Relaxed structures from a DFT study of the aqueous oxidation of the Ge-Ge bond of GeH(GeH3)(OH)-GeH3 (a cluster model of germanium) by peracetic acid; 3 further explicit waters, multistep oxidation

They can include metastable forms and fragments. Learned potentials proposed many of the starting structures.

The reactants' complex (2 C, 3 Ge, 18 H and 7 O atoms, singlet), relaxed in B3LYP-D4 in a continuum of water:
30
pbc="F F F"
O 1.638 -0.001 0.406
Ge 0.624 1.049 1.554
Ge -0.819 2.477 0.193
Ge -0.463 -0.591 2.998
O 0.374 -1.894 -0.813
O -0.939 -1.739 -0.271
C -1.77 -1.035 -1.07
C -3.154 -1.026 -0.498
O -1.421 -0.515 -2.112
O 1.033 -0.109 -3.401
O 3.241 -1.698 1.882
O 2.571 1.385 -1.716
H 2.039 0.54 -0.328
H 1.675 1.89 2.32
H -0.166 2.733 -1.18
H -1.016 3.828 0.911
H -2.196 1.826 -0.016
H 0.211 -1.963 2.808
H -0.319 -0.164 4.473
H -1.96 -0.708 2.662
H 0.884 -1.153 -0.328
H -3.702 -0.162 -0.892
H -3.66 -1.952 -0.815
H -3.127 -1.004 0.599
H 0.722 0.357 -4.192
H 0.217 -0.327 -2.899
H 2.577 -2.134 2.438
H 2.712 -1.078 1.327
H 2.176 2.268 -1.66
H 2.017 0.903 -2.382

The products' complex (2 C, 3 Ge, 18 H and 7 O atoms, singlet), relaxed in B3LYP-D4 in a continuum of water:
30
pbc="F F F"
O 1.938 -0.85 1.291
Ge 0.222 -1.355 1.605
Ge -0.667 0.158 3.286
Ge -0.731 -1.999 -1.471
O -0.679 -1.002 0.06
O -0.683 2.275 -0.799
C -1.815 2.15 -0.333
C -2.802 3.279 -0.248
O -2.272 1.009 0.142
O 1.906 1.266 -0.488
O 3.141 -2.434 -0.598
O 2.699 -0.451 -2.454
H 2.396 -1.482 0.679
H 0.207 -2.886 1.779
H -0.373 1.599 2.836
H -2.183 -0.062 3.409
H 0.019 -0.126 4.633
H -2.186 -2.47 -1.616
H 0.249 -3.165 -1.282
H -0.318 -1.048 -2.603
H -1.589 0.251 0.079
H -3.737 2.992 -0.752
H -2.39 4.188 -0.701
H -3.044 3.464 0.81
H 0.964 1.524 -0.575
H 1.915 0.576 0.218
H 2.528 -3.161 -0.787
H 2.994 -1.785 -1.333
H 1.919 -0.682 -2.981
H 2.373 0.226 -1.805

An intermediate (2 C, 3 Ge, 18 H and 7 O atoms, singlet), relaxed in B3LYP-D4 in a continuum of water:
30
pbc="F F F"
O -0.117 -1.665 -2.561
Ge 0.392 -0.514 -1.073
Ge -1.851 0.226 -0.436
Ge 1.78 1.143 -2.198
O 1.146 0.348 0.951
O 0.554 1.622 1.245
C 1.426 2.633 1.318
C 0.718 3.939 1.541
O 2.633 2.502 1.2
O -0.011 -1.453 2.415
O -1.575 -2.948 1.205
O -1.258 -3.591 -1.198
H -2.447 -2.519 1.251
H 1.094 -1.691 -0.373
H -2.078 1.682 -0.902
H -2.122 0.17 1.079
H -2.905 -0.654 -1.145
H 3.278 0.93 -1.893
H 1.586 1.066 -3.729
H 1.398 2.567 -1.744
H -0.708 -1.216 -3.184
H -0.341 3.799 1.79
H 1.229 4.492 2.343
H 0.798 4.531 0.615
H 0.437 -0.717 1.868
H 0.709 -1.967 2.812
H -1.384 -3.175 0.191
H -0.861 -2.29 1.668
H -0.682 -4.369 -1.27
H -0.839 -2.881 -1.785

An intermediate (2 C, 3 Ge, 18 H and 7 O atoms, singlet), relaxed in B3LYP-D4 in a continuum of water:
30
pbc="F F F"
O -0.101 -1.626 -2.735
Ge 0.441 -0.264 -0.676
Ge -1.967 0.082 -0.448
Ge 1.646 1.196 -2.213
O 1.056 0.414 1.066
O 0.561 1.749 1.251
C 1.545 2.665 1.382
C 0.961 4.04 1.519
O 2.726 2.389 1.368
O -0.171 -1.301 2.831
O -1.59 -3.066 1.261
O -1.12 -3.738 -1.364
H -2.489 -2.706 1.285
H 1.04 -1.639 -0.346
H -2.347 1.392 -1.17
H -2.348 0.211 1.039
H -2.76 -1.073 -1.083
H 3.086 0.692 -2.429
H 0.915 1.232 -3.568
H 1.696 2.624 -1.637
H -0.811 -1.236 -3.269
H -0.115 4.012 1.731
H 1.497 4.578 2.313
H 1.128 4.571 0.568
H 0.293 -0.638 2.264
H 0.533 -1.739 3.332
H -1.23 -3.475 -0.416
H -1.052 -2.428 1.792
H -0.518 -4.497 -1.347
H -0.504 -2.423 -2.302

A reactant or product on its own (3 Ge, 8 H and 2 O atoms, singlet), relaxed in B3LYP-D4 in a continuum of water:
13
pbc="F F F"
O 0.515 1.937 -1.422
Ge 1.14 0.651 -0.287
Ge 0.063 0.857 1.896
O 0.785 -0.936 -1.07
Ge -0.781 -1.854 -1.106
H -0.434 2.096 -1.295
H 2.664 0.802 -0.404
H 0.687 2.048 2.645
H -1.442 1.104 1.698
H 0.279 -0.435 2.703
H -1.423 -1.751 0.289
H -0.377 -3.293 -1.459
H -1.677 -1.225 -2.187
